Relaxed structures from a DFT study of these cases:
- MoCl5 adsorbed on a full inhibitor layer of 1-octanethiol (bound by OctSH + OH* → C8H17S* + H2O; 4.5 per nm²) on amorphous Al2O3 with 7.2 OH per nm²
- the reaction [C8H17S]* + MoCl5 → Cl* + [C8H17S]MoCl4 at a full inhibitor layer of 1-octanethiol (bound by OctSH + OH* → C8H17S* + H2O; 4.5 per nm²) on amorphous Al2O3 with 7.2 OH per nm²
- the reaction O-H* + MoCl5 → O-MoCl4* + HCl at a full inhibitor layer of 1-octanethiol (bound by OctSH + OH* → C8H17S* + H2O; 4.5 per nm²) on amorphous Al2O3 with 7.2 OH per nm²
- the reaction MoCl5 → MoCl4* + Cl* at a full inhibitor layer of 1-octanethiol (bound by OctSH + OH* → C8H17S* + H2O; 4.5 per nm²) on amorphous Al2O3 with 7.2 OH per nm²
- MoCl5 adsorbed on a full inhibitor layer of 1-octanethiol (bound by OctSH + OH* → C8H17S* + H2O; 4.5 per nm²), less one molecule per cell, on amorphous Al2O3 with 7.2 OH per nm²
- the reaction [C8H17S]* + MoCl5 → Cl* + [C8H17S]MoCl4 at a full inhibitor layer of 1-octanethiol (bound by OctSH + OH* → C8H17S* + H2O; 4.5 per nm²), less one molecule per cell, on amorphous Al2O3 with 7.2 OH per nm²
- the reaction MoCl5 → MoCl4* + Cl* at a full inhibitor layer of 1-octanethiol (bound by OctSH + OH* → C8H17S* + H2O; 4.5 per nm²), less one molecule per cell, on amorphous Al2O3 with 7.2 OH per nm²
- the reaction O-H* + MoCl5 → O-MoCl4* + HCl at a full inhibitor layer of 1-octanethiol (bound by OctSH + OH* → C8H17S* + H2O; 4.5 per nm²), less one molecule per cell, on amorphous Al2O3 with 7.2 OH per nm²

They can include metastable forms and reference structures, such as a clean host or a free molecule. Learned potentials proposed many of the starting structures, and made any amorphous part.

A slab (Al36C40H94O56S5), relaxed in r2SCAN+rVV10 with the first 52 atoms held:
231
Lattice="10.3634 0 0 -0.0736 10.699 0 0 0 35" pbc="T T F"
H 0.559 4.656 6
H 9.607 0.713 6.199
H 5.632 10.403 6.731
O 0.467 5.129 6.829
O 9.748 10.666 6.761
H 9.216 6.821 7.071
O 5.081 10.394 7.52
H 5.85 3.325 7.611
H 1.074 0.032 7.696
O 8.667 6.339 7.703
O 9.895 2.857 7.856
O 7.309 9.059 7.923
O 7.394 1.112 8.008
O 5.21 2.731 8.013
O 2.407 3.369 8.13
Al 9.449 4.684 8.081
Al 1.776 5.05 8.104
O 2.843 6.349 8.106
Al 8.641 10.293 8.097
O 1.708 0.529 8.281
Al 1.059 2.227 8.485
Al 5.694 1.061 8.626
O 7.882 4.029 8.639
O 9.609 8.793 8.656
Al 8.473 2.212 8.85
Al 5.698 9.097 8.78
Al 8.071 7.672 8.858
O 3.776 9.044 9.201
Al 3.864 3.176 9.336
O 0.419 4.942 9.326
O 9.387 0.712 9.424
Al 3.141 7.388 9.432
O 4.031 1.361 9.509
O 6.329 7.542 9.528
Al 2.936 10.63 9.5
O 5.972 10.427 9.972
Al 6.879 4.149 10.114
O 0.801 2.328 10.245
O 5.134 4.168 10.174
Al 10.305 8.272 10.16
O 1.593 7.613 10.329
O 9.011 7.104 10.36
O 7.605 2.534 10.503
O 2.728 4.054 10.619
Al 0.226 0.58 10.739
O 4.096 6.629 10.674
Al 0.954 4.024 10.781
O 1.936 10.629 10.955
O 7.274 5.504 11.122
Al 5.875 6.843 11.183
O 9.971 9.604 11.252
Al 4.009 4.947 11.604
Al 8.894 5.905 11.684
Al 5.875 10.148 11.652
O 10.05 4.529 11.907
Al 8.064 1.873 12.089
Al 1.995 7.248 12.069
O 9.742 1.27 12.22
O 6.393 8.502 12.166
O 6.851 0.669 12.538
O 2.471 5.627 12.592
O 5.243 5.975 12.634
O 4.428 10.582 12.65
O 0.352 7.459 12.734
Al 2.574 10.441 12.665
O 4.51 3.617 12.799
Al 10.106 9.12 12.904
O 2.821 8.551 12.977
O 7.727 3.208 13.189
O 2.37 1.443 13.378
O 8.625 5.917 13.433
O 0.927 10.218 13.521
Al 0.43 1.239 13.723
Al 6.088 3.502 13.754
Al 9.5 4.311 13.805
Al 3.593 2.567 13.867
Al 7.048 8.556 13.888
O 8.815 8.566 13.939
Al 5.636 0.42 14.019
O 0.141 2.903 14.236
Al 2.181 5.342 14.319
Al 5.201 6.214 14.353
Al 9.738 6.943 14.443
O 5.226 2.049 14.499
O 0.489 5.514 14.605
Al 2.975 8.25 14.729
O 6.859 10.154 14.742
O 2.782 3.766 14.941
O 3.465 6.528 14.889
O 6.11 7.541 14.869
O 6.111 4.802 14.95
O 9.577 0.82 15.078
O 8.717 4.043 15.527
H 2.19 3.35 15.643
S 3.981 10.066 15.634
Al 9.593 2.522 15.834
Al 8.2 10.603 15.806
O 8.636 6.678 15.948
S 0.979 8.316 15.851
Al 7.531 5.24 16.028
H 8.366 7.544 16.335
H 1.165 6.156 16.865
H 4.974 8.254 16.88
O 8.442 9.228 16.85
C 4.817 9.309 17.101
S 7.665 1.67 17.167
S 1.038 2.354 17.214
H 5.807 9.767 17.15
C 1.303 7.165 17.251
H 9.296 9.219 17.293
H 2.348 7.28 17.549
H 0.735 4.651 17.907
S 6.45 5.209 17.981
H 9.7 7.388 18.081
H 2.954 9.585 18.139
H 4.429 0.986 18.419
C 0.985 3.729 18.429
H 3.131 3.827 18.371
C 0.371 7.417 18.428
C 4.019 9.555 18.374
H 7.177 7.484 18.455
H 0.629 9.575 18.57
C 8.269 0.99 18.773
H 9.358 1.088 18.793
H 7.949 10.627 18.753
C 7.088 6.563 19.039
H 4.17 8.7 19.047
C 4.496 0.129 19.101
H 0.184 3.524 19.139
C 2.337 3.813 19.127
H 0.466 6.567 19.11
C 0.647 8.689 19.221
H 5.55 0.042 19.384
H 8.083 6.303 19.414
H 2.526 5.937 19.454
H 1.665 8.642 19.622
H 6.581 1.928 19.701
H 2.472 2.889 19.695
H 8.313 3.692 19.775
H 5.115 6.904 19.797
H 2.624 0.612 20.038
C 7.607 1.664 19.964
C 2.53 5.015 20.048
H 9.019 9.012 19.981
C 6.124 6.758 20.199
C 3.655 0.394 20.344
C 10.034 8.873 20.375
C 8.288 2.898 20.532
H 3.543 4.952 20.464
H 6.533 8.851 20.522
H 4.348 2.419 20.572
H 0.106 0.272 20.721
H 7.535 0.917 20.765
H 9.326 2.664 20.805
H 0.516 5.29 20.817
H 6.077 5.834 20.787
H 10.001 7.946 20.963
H 3.53 10.179 20.953
C 6.481 7.924 21.111
C 4.194 1.532 21.2
C 1.536 5.154 21.198
C 0.032 10.033 21.294
H 6.499 3.623 21.455
H 1.962 7.239 21.514
H 7.482 7.778 21.536
H 5.189 1.266 21.574
H 1.062 9.902 21.65
C 7.522 3.369 21.76
H 1.513 4.224 21.78
H 8.226 5.406 21.837
H 4.47 8.237 21.794
H 2.289 2.119 22.022
C 1.901 6.319 22.112
H 8.433 10.299 22.14
C 5.466 8.097 22.233
C 3.304 1.9 22.379
H 7.421 2.525 22.457
H 3.902 3.956 22.485
C 8.126 4.543 22.511
H 2.913 6.157 22.505
C 9.463 10.164 22.489
H 5.891 10.175 22.594
H 9.143 4.294 22.838
H 5.406 7.165 22.811
H 9.932 1.546 22.86
H 10.305 6.762 22.9
H 3.202 1.036 23.05
H 9.463 9.22 23.052
C 3.84 3.094 23.16
C 5.766 9.253 23.176
C 0.948 6.548 23.278
C 9.904 0.607 23.428
H 6.25 5.13 23.379
H 4.87 2.888 23.47
H 1.48 8.603 23.599
C 7.276 4.93 23.715
H 6.725 9.081 23.682
H 3.714 9.606 23.691
H 0.56 0.454 23.804
H 7.901 6.981 23.794
H 0.857 5.625 23.865
H 1.954 3.612 24.097
H 7.917 0.927 24.24
C 1.411 7.68 24.187
C 4.669 9.452 24.209
C 2.999 3.451 24.377
H 7.204 4.069 24.393
C 7.8 6.134 24.483
H 2.432 7.463 24.522
C 8.935 0.742 24.595
H 5.101 0.836 24.598
H 8.809 5.917 24.846
H 4.546 8.528 24.787
H 3.359 4.364 24.859
H 3.021 2.65 25.119
H 9.859 8.15 25.098
H 8.837 10.523 25.189
C 4.907 10.607 25.17
H 9.212 1.562 25.26
H 5.889 6.738 25.306
C 0.519 7.913 25.398
C 6.905 6.526 25.65
H 2.889 0.205 25.659
H 5.854 10.451 25.699
H 0.476 7.023 26.032
H 0.887 8.74 26.009
C 3.844 0.06 26.173
H 7.275 7.416 26.164
H 6.841 5.718 26.384
H 3.998 0.912 26.838
H 3.677 9.863 26.792

A slab (Al36C40H94O56S5), relaxed in r2SCAN+rVV10 with the first 52 atoms held:
231
Lattice="10.3634 0 0 -0.0736 10.699 0 0 0 35" pbc="T T F"
H 0.559 4.656 6
H 9.607 0.713 6.199
H 5.632 10.403 6.731
O 0.467 5.129 6.829
O 9.748 10.666 6.761
H 9.216 6.821 7.071
O 5.081 10.394 7.52
H 5.85 3.325 7.611
H 1.074 0.032 7.696
O 8.667 6.339 7.703
O 9.895 2.857 7.856
O 7.309 9.059 7.923
O 7.394 1.112 8.008
O 5.21 2.731 8.013
O 2.407 3.369 8.13
Al 9.449 4.684 8.081
Al 1.776 5.05 8.104
O 2.843 6.349 8.106
Al 8.641 10.293 8.097
O 1.708 0.529 8.281
Al 1.059 2.227 8.485
Al 5.694 1.061 8.626
O 7.882 4.029 8.639
O 9.609 8.793 8.656
Al 8.473 2.212 8.85
Al 5.698 9.097 8.78
Al 8.071 7.672 8.858
O 3.776 9.044 9.201
Al 3.864 3.176 9.336
O 0.419 4.942 9.326
O 9.387 0.712 9.424
Al 3.141 7.388 9.432
O 4.031 1.361 9.509
O 6.329 7.542 9.528
Al 2.936 10.63 9.5
O 5.972 10.427 9.972
Al 6.879 4.149 10.114
O 0.801 2.328 10.245
O 5.134 4.168 10.174
Al 10.305 8.272 10.16
O 1.593 7.613 10.329
O 9.011 7.104 10.36
O 7.605 2.534 10.503
O 2.728 4.054 10.619
Al 0.226 0.58 10.739
O 4.096 6.629 10.674
Al 0.954 4.024 10.781
O 1.936 10.629 10.955
O 7.274 5.504 11.122
Al 5.875 6.843 11.183
O 9.971 9.604 11.252
Al 4.009 4.947 11.604
Al 5.866 10.144 11.649
Al 8.898 5.895 11.688
O 10.048 4.5 11.919
Al 8.056 1.863 12.086
Al 1.984 7.263 12.065
O 9.743 1.281 12.238
O 6.384 8.499 12.161
O 6.837 0.669 12.535
O 2.471 5.655 12.571
O 5.243 5.973 12.634
O 4.413 10.568 12.633
O 0.329 7.442 12.713
Al 2.557 10.424 12.671
O 4.542 3.604 12.767
Al 10.083 9.098 12.903
O 2.797 8.548 13.008
O 7.743 3.196 13.193
O 2.354 1.41 13.357
O 8.6 5.883 13.432
O 0.892 10.194 13.55
Al 0.394 1.199 13.76
Al 3.582 2.559 13.805
Al 6.093 3.488 13.756
Al 9.484 4.274 13.818
O 8.791 8.535 13.927
Al 7.028 8.553 13.885
Al 5.597 0.414 14.014
O 0.226 2.881 14.337
Al 2.163 5.379 14.293
Al 5.2 6.202 14.351
Al 9.704 6.913 14.435
O 5.201 2.049 14.486
O 0.458 5.488 14.565
H 1.627 3.322 14.738
O 2.582 3.715 14.722
O 6.819 10.145 14.734
Al 2.98 8.232 14.761
O 3.467 6.504 14.897
O 6.081 7.545 14.865
O 6.094 4.788 14.963
O 9.493 0.856 15.102
O 8.678 3.973 15.511
S 3.927 10.104 15.627
Al 8.126 10.612 15.835
Al 9.593 2.509 15.947
O 8.611 6.634 15.943
S 0.967 8.21 15.871
Al 7.525 5.183 16.044
H 8.327 7.49 16.339
H 5.474 8.609 16.692
O 8.458 9.211 16.815
H 0.86 6.041 16.937
H 9.391 9.146 17.047
C 4.919 9.478 17.047
S 7.536 1.623 17.221
C 1.18 7.028 17.279
H 5.628 10.278 17.263
S 0.946 2.731 17.359
H 2.242 6.971 17.521
H 3.143 8.654 17.91
S 6.521 5.125 18.019
H 9.653 7.387 18.202
C 4.044 9.17 18.244
C 0.343 7.45 18.479
H 0.42 9.636 18.452
H 5.045 7.348 18.737
H 3.695 10.103 18.697
H 8.034 10.497 18.68
C 7.791 0.822 18.873
H 9.566 3.338 18.921
C 0.219 2.943 19.016
H 7.51 7.11 18.987
C 0.598 8.802 19.144
H 5.671 0.547 19.22
H 8.578 5.715 19.184
C 7.539 6.046 19.238
H 0.486 6.676 19.242
C 4.782 8.284 19.243
H 8.608 1.355 19.351
H 1.132 4.84 19.429
H 1.643 8.893 19.447
H 0.156 1.962 19.49
H 5.731 8.761 19.518
C 6.565 0.846 19.775
H 6.067 2.946 19.767
C 1.04 3.861 19.906
H 2.06 3.475 20.01
H 9.021 8.824 20.071
H 3.016 7.543 20.248
C 10.07 8.931 20.373
H 6.727 0.065 20.531
H 10.053 0.371 20.533
C 6.31 2.163 20.493
C 3.989 7.979 20.511
H 5.878 5.752 20.553
C 6.967 5.811 20.633
H 3.266 9.986 20.888
H 7.24 2.477 20.988
H 7.288 4.829 20.996
H 10.271 8.08 21.038
H 4.261 1.781 21.059
H 9.642 4.094 21.106
H 4.51 7.203 21.08
C 10.228 10.216 21.17
C 0.361 3.979 21.266
H 7.008 7.865 21.259
C 3.8 9.186 21.416
C 5.211 2.04 21.545
H 0.913 10.35 21.463
H 0.688 6.076 21.616
C 7.321 6.889 21.651
H 4.789 9.599 21.654
H 0.479 3.034 21.809
H 4.712 4.127 21.756
H 8.407 6.952 21.786
C 0.825 5.126 22.149
H 8.309 9.991 22.113
H 5.448 1.198 22.21
C 5.031 3.293 22.393
H 1.9 5.044 22.354
C 9.339 10.236 22.406
H 9.087 1.657 22.463
H 2.05 8.529 22.494
C 3.07 8.875 22.714
H 6.007 3.584 22.803
H 5.59 6.411 22.836
C 6.646 6.658 23
H 2.635 0.226 23.121
C 9.41 0.865 23.149
H 9.648 9.434 23.09
H 3.048 2.896 23.153
H 9.329 5.106 23.212
H 3.567 8.039 23.224
H 0.072 1.12 23.447
H 6.29 8.728 23.448
C 4.049 3.125 23.546
C 0.036 5.154 23.452
H 7.081 5.774 23.484
C 3.016 10.077 23.648
H 0.016 7.279 23.767
H 3.64 5.215 23.861
C 6.729 7.851 23.943
H 4.043 10.388 23.878
H 0.25 4.241 24.022
H 7.476 0.606 24.095
H 4.343 2.255 24.147
H 7.78 8.106 24.13
C 0.281 6.373 24.329
C 8.505 0.853 24.373
C 3.975 4.351 24.448
H 1.35 6.463 24.561
H 1.219 9.535 24.729
H 4.985 4.601 24.793
H 8.492 1.821 24.877
C 2.258 9.803 24.937
H 8.834 0.103 25.098
H 4.976 7.326 25.075
H 2.043 3.911 25.332
C 6.018 7.617 25.269
H 8.783 6.158 25.37
H 2.707 8.968 25.482
C 3.059 4.16 25.648
C 9.837 6.325 25.62
H 2.254 10.672 25.599
H 5.562 9.675 25.681
H 6.475 6.762 25.784
H 9.628 8.463 25.904
H 10.151 5.454 26.206
C 6.036 8.828 26.191
H 3.414 3.345 26.284
H 3.004 5.062 26.262
H 7.074 9.126 26.374
C 9.965 7.586 26.463
H 0.639 7.763 26.754
H 9.366 7.523 27.374
H 4.29 8.283 27.357
C 5.334 8.568 27.517
H 5.817 7.753 28.061
H 5.342 9.45 28.16

A slab (Al36C40Cl4H93MoO56S5, net moment 1 μB), relaxed in r2SCAN+rVV10 with the first 52 atoms held:
235
Lattice="10.3634 0 0 -0.0736 10.699 0 0 0 37.5" pbc="T T F"
H 0.559 4.656 6
H 9.607 0.713 6.199
H 5.632 10.403 6.731
O 0.467 5.129 6.829
O 9.748 10.666 6.761
H 9.216 6.821 7.071
O 5.081 10.394 7.52
H 5.85 3.325 7.611
H 1.074 0.032 7.696
O 8.667 6.339 7.703
O 9.895 2.857 7.856
O 7.309 9.059 7.923
O 7.394 1.112 8.008
O 5.21 2.731 8.013
O 2.407 3.369 8.13
Al 9.449 4.684 8.081
Al 1.776 5.05 8.104
O 2.843 6.349 8.106
Al 8.641 10.293 8.097
O 1.708 0.529 8.281
Al 1.059 2.227 8.485
Al 5.694 1.061 8.626
O 7.882 4.029 8.639
O 9.609 8.793 8.656
Al 8.473 2.212 8.85
Al 5.698 9.097 8.78
Al 8.071 7.672 8.858
O 3.776 9.044 9.201
Al 3.864 3.176 9.336
O 0.419 4.942 9.326
O 9.387 0.712 9.424
Al 3.141 7.388 9.432
O 4.031 1.361 9.509
O 6.329 7.542 9.528
Al 2.936 10.63 9.5
O 5.972 10.427 9.972
Al 6.879 4.149 10.114
O 0.801 2.328 10.245
O 5.134 4.168 10.174
Al 10.305 8.272 10.16
O 1.593 7.613 10.329
O 9.011 7.104 10.36
O 7.605 2.534 10.503
O 2.728 4.054 10.619
Al 0.226 0.58 10.739
O 4.096 6.629 10.674
Al 0.954 4.024 10.782
O 1.936 10.629 10.955
O 7.274 5.504 11.122
Al 5.875 6.843 11.183
O 9.971 9.604 11.252
Al 4.009 4.947 11.604
Al 5.883 10.119 11.64
Al 8.888 5.91 11.685
O 10.055 4.536 11.913
Al 8.072 1.865 12.084
Al 1.995 7.226 12.078
O 9.767 1.305 12.23
O 6.392 8.485 12.195
O 6.883 0.627 12.518
O 2.472 5.604 12.625
O 5.248 5.986 12.634
O 4.434 10.568 12.613
O 0.352 7.471 12.734
Al 2.582 10.459 12.653
O 4.481 3.64 12.815
Al 10.124 9.145 12.909
O 2.799 8.547 12.981
O 7.696 3.212 13.141
O 2.376 1.495 13.277
O 8.638 5.927 13.439
O 0.936 10.254 13.535
Al 0.477 1.289 13.736
Al 6.073 3.502 13.73
Al 9.544 4.334 13.785
Al 3.573 2.583 13.898
Al 7.07 8.555 13.917
O 8.829 8.583 13.932
Al 5.663 0.409 13.963
O 0.244 2.969 14.291
Al 5.197 6.218 14.348
O 5.232 2.024 14.426
Al 2.215 5.266 14.377
Al 9.777 6.967 14.422
O 0.516 5.533 14.6
Al 2.929 8.205 14.728
O 6.882 10.174 14.759
O 3.473 6.516 14.887
O 6.242 7.44 14.911
O 9.503 0.947 15.026
O 6.072 4.788 14.955
O 2.884 3.745 15.12
O 8.646 4.014 15.423
S 4.124 9.912 15.507
Al 9.655 2.611 15.844
S 0.942 8.383 15.84
Al 8.22 10.66 15.805
Al 7.543 5.288 15.901
O 8.692 6.684 15.944
Cl 1.822 1.154 16.317
H 8.404 7.551 16.309
H 5.615 8.605 16.832
O 8.449 9.267 16.818
H 0.952 6.262 16.949
C 4.992 9.473 17.05
Mo 2.887 3.125 17.135
H 5.646 10.33 17.221
Cl 4.987 2.311 17.3
C 1.114 7.279 17.298
H 9.298 9.279 17.267
S 8 1.686 17.36
S 0.597 3.903 17.414
H 2.139 7.366 17.653
Cl 3.695 5.177 17.793
S 6.873 4.935 18.07
H 9.492 7.69 18.051
H 3.113 9.807 18.066
C 4.06 9.289 18.243
C 0.144 7.593 18.428
H 3.834 8.225 18.38
H 6.666 7.343 18.451
H 0.576 9.705 18.756
H 8.063 10.507 18.77
C 8.326 0.86 18.974
C 6.972 6.477 19.044
H 9.412 4.308 19.111
H 0.098 6.701 19.055
H 9.385 0.966 19.22
Cl 2.609 2.072 19.248
C 0.058 3.891 19.155
H 4.977 0.223 19.297
H 8.028 6.614 19.298
C 0.526 8.763 19.323
H -0.006 2.851 19.473
C 4.7 9.866 19.496
H 1.356 5.572 19.617
H 6.461 1.681 19.687
H 1.542 8.594 19.695
H 5.673 9.388 19.669
C 7.415 1.346 20.103
C 0.955 4.682 20.104
H 5.099 6.564 20.115
H 8.94 9.176 20.16
C 6.15 6.342 20.327
H 1.823 4.08 20.369
H 8.071 3.368 20.481
C 9.943 8.905 20.51
H 2.864 10.229 20.522
H 7.181 0.467 20.716
H 6.177 5.297 20.658
C 3.837 9.778 20.743
C 7.969 2.423 21.024
H 9.83 7.925 20.99
H 3.645 8.728 21.007
H 0.317 0.181 21.086
H 9.641 5.61 21.095
H 6.724 8.27 21.144
H 8.975 2.135 21.358
C 0.196 5.069 21.365
C 6.665 7.222 21.462
H 4.749 0.843 21.607
C 0.056 9.904 21.555
H 7.695 6.925 21.699
H 1.336 6.841 21.821
H 6.095 2.993 21.927
H 10.225 4.163 21.882
H 1.027 9.571 21.942
C 4.465 10.512 21.917
C 7.08 2.629 22.247
H 5.437 10.062 22.155
C 1.012 5.922 22.328
H 8.485 10.435 22.346
H 4.809 7.506 22.521
H 1.929 5.389 22.608
H 6.898 1.656 22.721
C 5.815 7.117 22.722
C 9.451 10.068 22.718
H 2.732 0.352 22.945
H 7.795 4.577 22.853
H 5.684 6.057 22.977
H 9.246 9.084 23.161
C 3.604 10.543 23.171
C 7.67 3.576 23.285
H 9.627 6.731 23.272
H 10.257 1.286 23.358
H 8.68 3.233 23.545
H 3.337 9.519 23.467
C 0.215 6.276 23.577
H 6.584 8.898 23.671
C 10.038 0.307 23.803
C 6.414 7.843 23.919
H 4.606 1.575 24.033
H 1.174 8.152 24.021
H 10.308 5.352 24.104
H 7.408 7.425 24.128
H 0.557 10.626 24.179
C 4.362 0.55 24.334
H 5.845 4.061 24.334
H 5.322 0.059 24.536
C 0.925 7.216 24.54
H 8.095 0.841 24.602
C 6.844 3.665 24.562
H 1.88 6.777 24.853
C 9.059 0.468 24.957
H 6.682 2.654 24.957
H 4.591 8.242 24.99
C 5.553 7.745 25.17
H 7.613 5.545 25.273
H 2.577 1.096 25.439
H 5.316 6.691 25.362
H 9.481 7.941 25.437
H 8.804 10.21 25.452
C 3.522 0.57 25.602
C 7.495 4.52 25.642
H 9.43 1.167 25.711
H 8.51 4.148 25.826
C 0.077 7.529 25.768
H 3.207 10.253 25.924
H 6.46 9.392 26.212
H 0.942 9.457 26.248
H 10.202 6.592 26.286
H 4.042 1.066 26.425
C 6.207 8.344 26.408
H 7.159 7.831 26.592
C 0.744 8.498 26.733
H 5.686 4.867 26.787
C 6.711 4.522 26.946
H 1.701 8.104 27.086
H 6.655 3.516 27.369
H 4.389 8.792 27.5
C 5.326 8.25 27.646
H 0.119 8.691 27.607
H 7.168 5.174 27.694
H 5.074 7.209 27.867
H 5.818 8.668 28.526

A slab (Al36C40H94O56S5), relaxed in r2SCAN+rVV10 with the first 52 atoms held:
231
Lattice="10.3634 0 0 -0.0736 10.699 0 0 0 35" pbc="T T F"
H 0.559 4.656 6
H 9.607 0.713 6.199
H 5.632 10.403 6.731
O 0.467 5.129 6.829
O 9.748 10.666 6.761
H 9.216 6.821 7.071
O 5.081 10.394 7.52
H 5.85 3.325 7.611
H 1.074 0.032 7.696
O 8.667 6.339 7.703
O 9.895 2.857 7.856
O 7.309 9.059 7.923
O 7.394 1.112 8.008
O 5.21 2.731 8.013
O 2.407 3.369 8.13
Al 9.449 4.684 8.081
Al 1.776 5.05 8.104
O 2.843 6.349 8.106
Al 8.641 10.293 8.097
O 1.708 0.529 8.281
Al 1.059 2.227 8.485
Al 5.694 1.061 8.626
O 7.882 4.029 8.639
O 9.609 8.793 8.656
Al 8.473 2.212 8.85
Al 5.698 9.097 8.78
Al 8.071 7.672 8.858
O 3.776 9.044 9.201
Al 3.864 3.176 9.336
O 0.419 4.942 9.326
O 9.387 0.712 9.424
Al 3.141 7.388 9.432
O 4.031 1.361 9.509
O 6.329 7.542 9.528
Al 2.936 10.63 9.5
O 5.972 10.427 9.972
Al 6.879 4.149 10.114
O 0.801 2.328 10.245
O 5.134 4.168 10.174
Al 10.305 8.272 10.16
O 1.593 7.613 10.329
O 9.011 7.104 10.36
O 7.605 2.534 10.503
O 2.728 4.054 10.619
Al 0.226 0.58 10.739
O 4.096 6.629 10.674
Al 0.954 4.024 10.781
O 1.936 10.629 10.955
O 7.274 5.504 11.122
Al 5.875 6.843 11.183
O 9.971 9.604 11.252
Al 4.009 4.947 11.604
Al 5.872 10.146 11.647
Al 8.894 5.898 11.676
O 10.043 4.516 11.905
Al 8.052 1.879 12.088
Al 1.999 7.258 12.076
O 9.728 1.266 12.224
O 6.403 8.503 12.152
O 6.832 0.685 12.524
O 2.463 5.629 12.585
O 5.245 5.968 12.628
O 4.428 10.576 12.644
O 0.356 7.458 12.741
Al 2.577 10.432 12.683
O 4.498 3.625 12.81
Al 10.103 9.114 12.906
O 2.82 8.547 13.015
O 7.703 3.211 13.187
O 2.357 1.439 13.384
O 8.609 5.911 13.416
O 0.916 10.215 13.542
Al 0.402 1.23 13.73
Al 6.073 3.523 13.775
Al 9.474 4.301 13.802
Al 3.572 2.574 13.862
Al 7.044 8.565 13.879
O 8.812 8.551 13.936
Al 5.637 0.434 14.004
O 0.119 2.889 14.252
Al 2.153 5.355 14.308
Al 5.175 6.232 14.338
Al 9.711 6.928 14.437
O 5.2 2.052 14.51
O 0.458 5.498 14.594
O 6.878 10.171 14.709
O 5.987 7.631 14.827
Al 2.996 8.243 14.777
O 2.761 3.778 14.936
O 3.446 6.509 14.889
O 6.091 4.841 14.965
O 9.564 0.812 15.118
O 8.656 4.015 15.508
H 2.165 3.469 15.668
S 4.182 9.932 15.736
Al 9.55 2.518 15.835
Al 8.172 10.588 15.84
H 2.119 0.368 15.877
O 8.573 6.676 15.903
S 1.005 8.23 15.929
Al 7.513 5.209 16.072
H 8.352 7.529 16.347
H 3.496 1.377 16.394
C 3.033 0.389 16.469
O 8.472 9.201 16.846
H 1.259 6.024 16.896
S 7.587 1.623 17.206
H 9.377 9.14 17.168
C 1.38 7.032 17.298
H 5.569 7.229 17.276
S 0.813 2.751 17.365
H 2.431 7.177 17.564
C 2.743 0.04 17.92
H 1.683 0.226 18.091
S 6.712 5.252 18.145
H 2.833 9.669 18.064
H 10.194 4.793 18.225
C 6.122 7.007 18.19
H 6.984 7.678 18.212
H 9.812 6.998 18.27
C 0.493 7.208 18.528
H 0.331 9.348 18.513
C 10.297 3.779 18.604
H 9.285 3.386 18.706
C 8.198 0.987 18.831
H 3.359 1.896 18.801
H 7.943 10.611 18.847
H 4.597 0.645 18.863
H 9.28 1.15 18.867
C 3.52 0.824 18.966
H 0.797 6.426 19.232
C 0.606 8.557 19.216
H 4.809 8.258 19.31
H 4.412 6.541 19.413
C 5.246 7.253 19.41
H 1.656 8.743 19.456
H 1.643 4.205 19.842
H 7.557 2.768 19.871
C 0.657 3.731 19.938
H 6.428 1.439 19.957
C 7.495 1.68 19.987
H 0.854 2.682 20.19
H 1.934 0.398 20.341
C 3.032 0.434 20.357
H 9.219 8.126 20.422
C 10.146 8.709 20.495
H 9.836 9.755 20.587
H 3.284 10.107 20.58
C 6.001 7.165 20.729
H 6.825 7.891 20.714
H 6.465 6.176 20.815
H 10.047 5.431 20.87
H 9.249 3.901 21.148
C 10.236 4.371 21.078
C 8.083 1.267 21.333
H 3.093 2.366 21.301
H 8.053 0.175 21.431
H 9.145 1.545 21.368
C 3.458 1.35 21.494
H 4.549 1.421 21.528
H 0.794 7.276 21.781
C 0.538 8.344 21.77
H 1.493 8.885 21.778
C 5.127 7.423 21.949
H 4.668 8.419 21.872
H 4.3 6.705 21.955
H 7.25 2.973 22.345
C 0.592 4.208 22.409
H 1.591 4.662 22.351
H 6.329 1.498 22.549
C 7.351 1.894 22.513
H 0.762 3.136 22.582
H 1.837 0.735 22.765
C 2.927 0.859 22.836
H 9.793 9.754 22.938
C 10.12 8.71 23.025
H 3.252 10.554 23.036
H 9.201 8.111 23.078
H 6.789 7.98 23.183
C 5.91 7.329 23.254
H 6.295 6.307 23.368
H 10.134 5.875 23.503
H 9.173 4.416 23.588
C 10.205 4.786 23.601
H 2.847 2.77 23.817
H 8.285 0.57 23.92
C 8.029 1.633 23.852
H 8.982 2.177 23.884
H 3.15 7.01 23.937
C 3.247 1.769 24.015
H 4.332 1.887 24.098
H 5.934 3.558 24.206
H 1.465 9.147 24.247
C 0.548 8.551 24.315
H 0.875 7.511 24.42
H 4.804 8.761 24.425
C 5.112 7.709 24.497
H 4.154 5.79 24.695
C 3.875 6.85 24.742
H 7.445 4.139 24.866
C 0.499 4.417 24.925
H 1.55 4.737 24.91
H 0.525 3.323 25.012
C 6.626 3.434 25.046
H 6.335 1.308 25.142
C 7.176 2.01 25.063
H 1.603 1.085 25.253
C 2.684 1.236 25.326
H 5.766 7.646 25.376
C 10.117 8.967 25.545
H 9.831 10.021 25.487
H 3.132 0.271 25.581
H 9.197 8.382 25.633
H 7.768 1.871 25.976
H 9.116 4.738 26.138
H 10.229 6.089 26.124
C 3.225 7.159 26.083
H 2.867 1.92 26.157
C 10.181 4.994 26.158
H 2.311 6.582 26.237
H 2.962 8.217 26.152
C 5.918 3.792 26.345
H 5.539 4.816 26.33
H 5.071 3.125 26.523
H 0.328 8.828 26.464
H 3.906 6.934 26.909
H 6.595 3.699 27.198
H 0.343 3.397 27.525
C 0.438 4.484 27.452
H 1.505 4.721 27.496
H 10.326 4.922 28.331
